Relaxed point defects in Cu3VTe4 (P-43m)

Each is one defect in a periodic cell, named by the atoms that it adds and removes. Nearby atoms may have rearranged, and its site needn't be the most stable one. Unless it was free, the lattice is the bulk crystal's, which may come from another functional.

One Te vacancy (Cu24Te31V8), relaxed in r2SCAN+rVV10:
63
Lattice="11.6914 0 0 0 11.6914 0 0 0 11.6914" pbc="T T T"
Cu 8.828 2.921 0.011
Cu 2.921 8.828 0.011
Cu 2.599 2.599 0.598
Te 7.325 1.434 1.434
Te 4.403 4.403 1.437
Te 1.434 7.325 1.434
Te 10.246 10.246 1.396
Te 10.43 4.281 1.459
Te 7.284 7.284 1.461
Te 4.281 10.43 1.459
Cu 2.599 0.598 2.599
Cu 0.598 2.599 2.599
Cu 8.828 0.011 2.921
Cu 5.914 2.929 2.929
V 8.85 2.892 2.892
Cu 8.88 5.812 2.856
Cu 2.929 5.914 2.929
Cu 0.011 8.828 2.921
V 2.892 8.85 2.892
V 8.779 8.779 2.902
Cu 5.812 8.88 2.856
V 3.065 3.065 3.065
Te 10.43 1.459 4.281
Te 1.459 10.43 4.281
Te 4.403 1.437 4.403
Te 1.437 4.403 4.403
Te 7.409 4.386 4.386
Te 10.273 7.313 4.381
Te 4.386 7.409 4.386
Te 7.313 10.273 4.381
Cu 8.88 2.856 5.812
Cu 8.753 8.753 5.827
Cu 2.856 8.88 5.812
Cu 2.929 2.929 5.914
Te 1.434 1.434 7.325
Te 7.284 1.461 7.284
Te 10.273 4.381 7.313
Te 1.461 7.284 7.284
Te 7.271 7.271 7.271
Te 10.234 10.234 7.27
Te 4.381 10.273 7.313
Te 4.386 4.386 7.409
Cu 11.675 8.749 8.749
Cu 8.749 11.675 8.749
Cu 2.921 0.011 8.828
Cu 0.011 2.921 8.828
V 2.892 2.892 8.85
V 8.779 2.902 8.779
Cu 8.753 5.827 8.753
V 2.902 8.779 8.779
Cu 5.827 8.753 8.753
V 8.753 8.753 8.753
Cu 5.812 2.856 8.88
Cu 2.856 5.812 8.88
Te 10.246 1.396 10.246
Te 10.234 7.27 10.234
Te 1.396 10.246 10.246
Te 7.27 10.234 10.234
Te 7.313 4.381 10.273
Te 4.381 7.313 10.273
Te 4.281 1.459 10.43
Te 1.459 4.281 10.43
Cu 8.749 8.749 11.675
